Relaxed surfaces of Hf2Mo3N6 (P63/mcm)

Miller indices refer to the conventional cell with roughly a = 5.1 Å, c = 10.7 Å. A slab's termination, or an adsorbate's site, needn't be the most stable one. Unless it was free, the lattice is the bulk crystal's, which may come from another functional.

A (10-12) slab (16 Hf, 24 Mo and 48 N atoms), relaxed in r2SCAN:
88
Lattice="5.1727 0 0 0 13.8601 0 0 0 28.0541" pbc="T T F"
N 4.11 5.991 7.558
N 3.649 12.921 7.558
N 4.375 2.276 8.093
Mo 3.39 4.147 8.113
N 3.384 9.206 8.093
Mo 4.369 11.077 8.113
Hf 5.076 0.295 8.256
Hf 2.683 7.225 8.256
N 1.724 5.064 8.534
N 0.862 11.994 8.534
Mo 0.886 3.155 9.044
Mo 1.7 10.085 9.044
N 1.727 1.169 9.218
N 0.859 8.099 9.218
Hf 0.066 6.085 9.278
Hf 2.52 13.015 9.278
N 4.281 4.166 9.854
N 3.478 11.096 9.854
Mo 3.445 2.193 10.074
Mo 4.314 9.123 10.074
N 4.311 0.278 10.235
N 3.448 7.208 10.235
N 1.708 3.099 10.95
N 0.879 10.029 10.95
Mo 0.858 1.171 11.206
Mo 1.729 8.101 11.206
N 0.797 6.214 11.476
N 1.789 13.144 11.476
Hf 0.037 4.241 11.711
Hf 2.55 11.171 11.711
N 4.32 2.198 12.016
N 3.439 9.128 12.016
Mo 3.516 0.243 12.312
Mo 4.243 7.173 12.312
N 3.493 5.206 12.665
N 4.266 12.136 12.665
Hf 2.626 3.24 12.887
Hf 5.133 10.17 12.887
N 1.781 1.233 13.149
N 0.805 8.163 13.149
Mo 1.77 6.263 13.414
Mo 0.817 13.193 13.414
N 0.918 4.315 13.729
N 1.669 11.245 13.729
N 4.255 0.239 14.325
N 3.504 7.169 14.325
Mo 4.356 5.222 14.64
Mo 3.403 12.152 14.64
N 3.392 3.321 14.905
N 4.367 10.251 14.905
Hf 2.547 1.315 15.167
Hf 0.04 8.245 15.167
N 0.906 6.278 15.389
N 1.68 13.208 15.389
Mo 1.656 4.311 15.743
Mo 0.93 11.241 15.743
N 0.853 2.356 16.038
N 1.734 9.286 16.038
Hf 5.136 0.313 16.343
Hf 2.623 7.243 16.343
N 3.383 5.27 16.578
N 4.376 12.2 16.578
Mo 4.315 3.384 16.848
Mo 3.444 10.314 16.848
N 3.465 1.455 17.104
N 4.294 8.385 17.104
N 0.862 4.277 17.819
N 1.725 11.207 17.819
Mo 1.728 2.361 17.98
Mo 0.859 9.291 17.98
N 0.891 0.388 18.2
N 1.695 7.318 18.2
N 3.445 3.386 18.836
Hf 2.652 5.399 18.776
N 4.314 10.316 18.836
Hf 5.107 12.329 18.776
Mo 4.287 1.399 19.01
Mo 3.473 8.329 19.01
N 4.311 6.42 19.52
N 3.448 13.35 19.52
Hf 0.097 4.259 19.798
Hf 2.489 11.189 19.798
Mo 1.783 0.408 19.941
Mo 0.804 7.338 19.941
N 0.798 2.278 19.961
N 1.788 9.208 19.961
N 1.524 5.493 20.496
N 1.062 12.423 20.496

A (0001) slab (4 Hf, 6 Mo and 12 N atoms), relaxed in r2SCAN:
22
Lattice="5.1727 0 0 -2.5863 4.4797 0 0 0 25.575" pbc="T T F"
Hf 2.586 1.493 7.751
N 3.396 0.054 8.882
N 0.935 1.511 8.882
N 3.428 2.914 8.882
Mo -0.812 1.468 10.16
Mo 1.721 3.043 10.16
Mo -0.909 4.449 10.16
N 3.406 0.002 11.441
N 0.885 1.53 11.441
N 3.469 2.948 11.441
Hf 2.586 1.493 12.762
Hf 0 2.986 12.814
N -0.882 1.531 14.134
N 1.701 2.95 14.134
N -0.819 4.478 14.134
Mo 3.496 0.031 15.415
Mo 0.865 1.437 15.415
Mo 3.398 3.012 15.415
N -0.841 1.565 16.693
N 1.651 2.968 16.693
N -0.81 4.426 16.693
Hf 0 2.986 17.824

A (11-23) slab (20 Hf, 30 Mo and 60 N atoms), relaxed in r2SCAN:
110
Lattice="8.9594 0 0 4.4797 13.1162 0 0 0 25.4263" pbc="T T F"
Hf 5.717 11.422 7.838
N 11.937 8.975 7.894
N 1.523 2.731 8.294
N 4.458 2.675 8.315
N 7.419 2.712 8.3
N 9.053 9.268 8.295
N 5.995 9.498 8.269
Hf 2.893 4.237 8.492
Hf 6.059 4.235 8.486
Mo 2.941 1.175 8.6
Mo 5.937 1.193 8.644
Mo 8.956 1.266 8.611
N 4.508 5.886 8.623
N 7.391 5.978 8.637
N 10.524 5.953 8.648
Mo 3.076 7.454 8.841
Mo 8.96 7.347 8.918
Mo 5.976 7.502 8.92
N 7.332 12.097 8.995
N 10.467 12.213 9.039
Hf 10.731 10.102 9.095
N 4.412 12.248 9.087
Hf 7.643 9.969 9.527
N 10.531 7.969 10.184
N 4.47 7.884 10.295
N 7.524 7.932 10.29
Hf 1.494 2.67 10.498
Hf 7.454 2.678 10.5
Mo 11.932 12.636 10.517
Mo 8.96 12.674 10.475
N 2.956 1.036 10.592
N 5.961 1.085 10.617
N 8.945 1.058 10.64
N 2.947 4.356 10.642
N 6.019 4.359 10.637
Mo 5.931 12.627 10.567
N 8.96 4.3 10.775
Mo 4.488 5.829 10.82
Mo 7.497 5.883 10.782
Mo 10.442 5.88 10.782
N 11.863 10.622 11.069
N 8.989 10.69 11.093
N 6.021 10.618 11.172
Hf 11.876 8.582 11.628
Hf 5.97 8.548 11.666
N 2.965 6.404 12.229
N 6.011 6.403 12.226
N 8.975 6.361 12.292
Mo 4.471 11.181 12.548
Mo 10.402 11.15 12.569
Mo 7.505 11.155 12.594
N 8.956 12.731 12.603
Hf 2.938 1.208 12.703
Hf 6.021 1.199 12.723
N 11.884 12.644 12.652
N 6.018 12.656 12.673
N 4.483 2.792 12.824
N 1.555 2.878 12.775
N 7.421 2.866 12.753
Mo 5.934 4.368 12.833
Mo 8.968 4.342 12.879
Mo 3.037 4.373 12.857
N 4.464 9.162 13.135
N 7.428 9.12 13.2
N 10.474 9.118 13.197
Hf 10.522 6.94 13.798
Hf 7.469 6.974 13.76
N 4.45 4.832 14.334
N 7.418 4.904 14.254
N 10.535 4.901 14.358
Mo 5.942 9.639 14.644
Mo 11.957 9.642 14.645
Mo 8.951 9.693 14.606
N 4.479 11.222 14.651
N 2.998 1.321 14.809
N 8.974 1.349 14.786
N 6.003 1.37 14.834
N 7.42 11.163 14.789
N 10.492 11.166 14.784
Mo 1.507 2.886 14.909
Mo 7.508 2.895 14.86
Hf 5.985 12.844 14.927
Hf 11.945 12.853 14.929
Mo 4.479 2.848 14.951
N 5.915 7.59 15.136
N 8.969 7.639 15.131
N 2.908 7.554 15.243
Hf 5.796 5.553 15.899
N 9.027 3.275 16.339
Hf 2.708 5.421 16.332
N 2.972 3.309 16.388
N 6.107 3.426 16.431
Mo 7.463 8.021 16.506
Mo 4.479 8.175 16.508
Mo 10.363 8.069 16.586
Mo 8.963 1.14 16.815
Mo 3.023 1.213 16.783
Mo 6.018 1.231 16.826
N 6.048 9.545 16.789
N 8.931 9.637 16.804
N 11.875 9.569 16.778
Hf 7.38 11.287 16.941
Hf 10.546 11.286 16.935
N 4.386 6.255 17.131
N 6.02 12.811 17.127
N 8.981 12.848 17.111
N 11.916 12.792 17.132
N 7.444 6.024 17.158
N 10.461 6.547 17.533
Hf 7.722 4.1 17.588

A (11-20) slab (20 Hf, 30 Mo and 60 N atoms), relaxed in r2SCAN:
110
Lattice="8.9594 0 0 0 10.575 0 0 0 28.8693" pbc="T T F"
Mo 1.513 7.931 7.77
Mo 4.48 7.931 7.838
Mo 7.446 7.931 7.77
N 0 6.612 8.435
N 0 9.251 8.435
N 2.98 6.665 8.49
N 5.979 6.665 8.49
N 2.98 9.198 8.49
N 5.979 9.198 8.49
Hf 1.536 0.008 9.27
Hf 7.424 0.008 9.27
Hf 1.536 5.279 9.27
Hf 7.424 5.279 9.27
N 0 1.336 9.986
N 0 3.951 9.986
N 2.904 1.361 10.157
N 6.056 1.361 10.157
N 2.904 3.926 10.157
N 6.056 3.926 10.157
Mo 0 7.931 10.205
Mo 3.013 7.931 10.186
Mo 5.946 7.931 10.186
Mo 4.48 2.644 10.882
Mo 1.395 2.644 10.974
Mo 7.565 2.644 10.974
N 1.523 6.599 10.953
N 7.437 6.599 10.953
N 1.523 9.264 10.953
N 7.437 9.264 10.953
N 4.48 6.648 11.113
N 4.48 9.214 11.113
Hf 2.986 0.049 11.826
Hf 5.973 0.049 11.826
Hf 2.986 5.239 11.826
Hf 5.973 5.239 11.826
N 4.48 1.384 12.647
N 4.48 3.903 12.647
N 1.525 1.343 12.735
N 7.434 1.343 12.735
N 1.525 3.945 12.735
N 7.434 3.945 12.735
Mo 1.429 7.931 12.693
Mo 7.53 7.931 12.693
Mo 4.48 7.931 12.801
Mo 0 2.644 13.49
Mo 3.015 2.644 13.579
Mo 5.944 2.644 13.579
N 0 6.64 13.644
N 2.933 6.654 13.564
N 6.027 6.654 13.564
N 0 9.222 13.644
N 2.933 9.209 13.564
N 6.027 9.209 13.564
Hf 1.498 0 14.435
Hf 7.461 0 14.435
Hf 1.498 5.288 14.435
Hf 7.461 5.288 14.435
N 0 1.353 15.226
N 0 3.935 15.226
N 2.933 1.366 15.305
N 6.027 1.366 15.305
N 2.933 3.921 15.305
N 6.027 3.921 15.305
Mo 3.015 7.931 15.29
Mo 5.944 7.931 15.29
Mo 0 7.931 15.379
Mo 4.48 2.644 16.068
N 1.525 6.63 16.135
N 7.434 6.63 16.135
N 1.525 9.232 16.135
N 7.434 9.232 16.135
Mo 1.429 2.644 16.176
Mo 7.53 2.644 16.176
N 4.48 6.672 16.222
N 4.48 9.191 16.222
Hf 2.986 5.336 17.043
Hf 5.973 5.336 17.043
Hf 2.986 10.526 17.043
Hf 5.973 10.526 17.043
N 4.48 1.361 17.756
N 4.48 3.927 17.756
N 1.523 1.311 17.916
N 7.437 1.311 17.916
N 1.523 3.976 17.916
N 7.437 3.976 17.916
Mo 1.395 7.931 17.895
Mo 7.565 7.931 17.895
Mo 4.48 7.931 17.987
Mo 0 2.644 18.664
Mo 3.013 2.644 18.684
Mo 5.946 2.644 18.684
N 2.904 6.649 18.713
N 6.056 6.649 18.713
N 2.904 9.214 18.713
N 6.056 9.214 18.713
N 0 6.624 18.883
N 0 9.239 18.883
Hf 1.536 5.296 19.599
Hf 7.424 5.296 19.599
Hf 1.536 10.567 19.599
Hf 7.424 10.567 19.599
N 0 1.324 20.435
N 2.98 1.377 20.379
N 5.979 1.377 20.379
N 2.98 3.91 20.379
N 5.979 3.91 20.379
N 0 3.963 20.435
Mo 4.48 2.644 21.031
Mo 1.513 2.644 21.099
Mo 7.446 2.644 21.099

A (11-22) slab (20 Hf, 30 Mo and 60 N atoms), relaxed in r2SCAN:
110
Lattice="8.9594 0 0 0 11.7723 0 0 0 26.9157" pbc="T T F"
N 0 7.377 7.677
N 4.48 3.993 7.958
N 1.607 10.389 8.074
N 7.352 10.389 8.074
Mo 3.071 5.459 8.65
Mo 5.889 5.459 8.65
Hf 1.533 8.396 8.611
Hf 7.427 8.396 8.611
N 1.512 4.103 8.715
N 7.447 4.103 8.715
Mo 0 5.605 8.66
N 4.48 0.815 8.828
Hf 2.986 2.543 8.765
Hf 5.973 2.543 8.765
N 1.541 0.964 9.031
N 7.418 0.964 9.031
Mo 0 11.186 9.113
Mo 3.002 11.164 9.303
Mo 5.957 11.164 9.303
N 1.473 6.385 9.846
N 7.486 6.385 9.846
N 4.48 6.223 9.904
N 0 9.225 9.999
N 2.951 9.17 10.185
N 6.008 9.17 10.185
Mo 1.459 4.451 10.788
Mo 7.5 4.451 10.788
N 2.952 2.902 10.924
N 6.008 2.902 10.924
Mo 4.48 4.331 10.894
Hf 2.969 7.213 11.03
Hf 5.99 7.213 11.03
Hf 1.506 1.318 11.064
Hf 7.453 1.318 11.064
N 0 2.903 11.076
N 0 11.494 11.224
N 2.947 11.505 11.363
N 6.012 11.505 11.363
Mo 1.46 9.942 11.512
Mo 7.499 9.942 11.512
Mo 4.48 10.029 11.451
N 2.937 5.218 12.12
N 6.023 5.218 12.12
N 0 5.201 12.185
N 4.48 8.128 12.428
N 1.536 8.052 12.502
N 7.423 8.052 12.502
Mo 3.009 3.32 13.102
Mo 5.95 3.32 13.102
Mo 0 3.307 13.158
N 1.517 1.819 13.302
N 7.443 1.819 13.302
N 4.48 1.769 13.351
Hf 2.956 0.204 13.458
Hf 6.003 0.204 13.458
Hf 1.525 6.09 13.458
Hf 7.434 6.09 13.458
N 1.517 10.361 13.613
N 4.48 10.411 13.565
N 7.443 10.361 13.613
Mo 0 8.873 13.758
Mo 3.009 8.861 13.814
Mo 5.95 8.861 13.814
N 1.536 4.129 14.414
N 7.423 4.129 14.414
N 4.48 4.053 14.487
N 0 6.979 14.731
N 2.937 6.962 14.796
N 6.023 6.962 14.796
Mo 1.46 2.239 15.404
Mo 7.499 2.239 15.404
Mo 4.48 2.151 15.464
N 2.947 0.675 15.553
N 6.012 0.675 15.553
N 0 0.686 15.692
N 0 9.277 15.84
Hf 2.969 4.967 15.886
Hf 5.99 4.967 15.886
Hf 1.506 10.862 15.851
Hf 7.453 10.862 15.851
Mo 4.48 7.849 16.021
N 2.952 9.279 15.992
N 6.008 9.279 15.992
Mo 1.459 7.729 16.127
Mo 7.5 7.729 16.127
N 2.951 3.01 16.731
N 6.008 3.01 16.731
N 0 2.955 16.917
N 4.48 5.957 17.012
N 1.473 5.795 17.07
N 7.486 5.795 17.07
Mo 3.002 1.016 17.613
Mo 5.957 1.016 17.613
Mo 0 0.994 17.803
N 1.541 11.217 17.885
N 7.418 11.217 17.885
N 4.48 11.366 18.088
N 1.512 8.078 18.2
N 7.447 8.078 18.2
Hf 2.986 9.637 18.151
Hf 5.973 9.637 18.151
Hf 1.533 3.785 18.305
Hf 7.427 3.785 18.305
Mo 0 6.575 18.256
Mo 3.071 6.722 18.266
Mo 5.889 6.722 18.266
N 1.607 1.792 18.841
N 7.352 1.792 18.841
N 4.48 8.188 18.958
N 0 4.804 19.238

A (11-21) slab (20 Hf, 30 Mo and 60 N atoms), relaxed in r2SCAN:
110
Lattice="8.9594 0 0 4.4797 10.8867 0 0 0 27.5615" pbc="T T F"
N 8.95 5.71 7.54
Hf 5.635 10.253 7.785
Mo 10.384 7.219 7.965
Mo 7.584 7.268 7.997
Mo 4.492 7.363 8.005
N 2.958 5.939 8.366
N 5.968 6.043 8.422
N 2.739 0.367 8.681
Hf 10.387 4.516 8.704
Hf 7.469 4.575 8.715
N 8.907 0.532 8.775
N 5.979 0.633 8.766
N 9.047 8.444 8.926
N 12.008 8.393 8.899
N 5.981 8.575 8.916
N 8.92 3.005 9.246
N 2.854 2.941 9.312
N 6.028 3.036 9.334
Mo 4.475 1.582 9.722
Hf 10.647 9.718 9.682
Mo 7.464 1.561 9.803
Mo 1.4 1.537 9.854
Hf 7.58 9.599 9.953
Mo 3.019 6.804 10.286
Mo 5.952 6.886 10.302
Mo 8.979 6.792 10.368
N 7.428 5.408 10.761
N 10.469 5.375 10.758
N 4.49 5.404 10.896
N 8.993 10.812 11.063
Hf 2.972 3.873 11.185
Hf 5.983 3.888 11.23
N 6.036 10.756 11.211
N 11.873 10.764 11.171
N 7.443 7.916 11.426
N 10.51 7.895 11.365
N 4.474 7.901 11.482
N 4.47 2.37 11.715
N 1.534 2.378 11.823
N 7.415 2.371 11.819
Mo 8.955 0.948 12.246
Mo 3.031 0.917 12.311
Mo 5.918 0.911 12.308
Hf 11.878 9.039 12.446
Hf 5.978 9.05 12.491
Mo 4.481 6.253 12.834
Mo 7.51 6.262 12.773
Mo 10.428 6.253 12.761
N 2.962 4.82 13.274
N 6.01 4.83 13.286
N 8.961 4.798 13.345
N 4.461 10.188 13.601
N 7.43 10.147 13.684
N 10.487 10.146 13.69
Hf 1.518 3.301 13.774
Hf 7.442 3.285 13.788
N 6.009 7.325 13.877
N 11.911 7.326 13.871
N 8.978 7.284 13.96
N 8.958 1.788 14.216
N 2.95 1.755 14.276
N 5.997 1.765 14.287
Mo 4.479 0.332 14.728
Mo 1.45 0.324 14.789
Mo 7.491 0.333 14.8
Hf 7.461 8.422 15.071
Hf 10.52 8.434 15.115
Mo 8.963 5.638 15.316
Mo 3.041 5.675 15.253
Mo 5.928 5.669 15.25
N 7.426 4.208 15.739
N 10.504 4.215 15.742
N 4.49 4.216 15.846
N 5.996 9.557 16.135
N 8.965 9.571 16.08
N 11.888 9.577 16.196
Hf 2.976 2.698 16.332
Hf 5.987 2.713 16.376
N 7.403 6.716 16.35
N 10.525 6.708 16.39
N 4.446 6.66 16.498
N 4.469 1.182 16.665
N 1.531 1.178 16.8
N 7.45 1.21 16.804
Mo 4.46 10.681 17.194
Mo 7.487 10.586 17.26
Mo 10.42 10.668 17.276
Hf 5.859 7.873 17.608
Mo 7.559 5.049 17.708
Mo 4.484 5.004 17.839
Mo 10.454 5.025 17.759
Hf 11.752 7.754 17.879
N 2.931 3.549 18.228
N 6.105 3.645 18.249
N 8.998 3.58 18.316
N 7.458 8.898 18.646
N 4.392 9.028 18.635
N 10.391 9.08 18.663
Hf 1.49 2.01 18.846
N 2.98 5.953 18.795
N 9.011 6.054 18.787
Hf 7.531 2.069 18.857
N 6.221 6.219 18.88
N 2.991 0.543 19.139
N 6.001 0.647 19.195
Mo 8.947 10.109 19.556
Mo 5.855 10.204 19.565
Mo 12.015 10.254 19.596
Hf 7.804 7.219 19.777
N 8.968 0.876 20.021
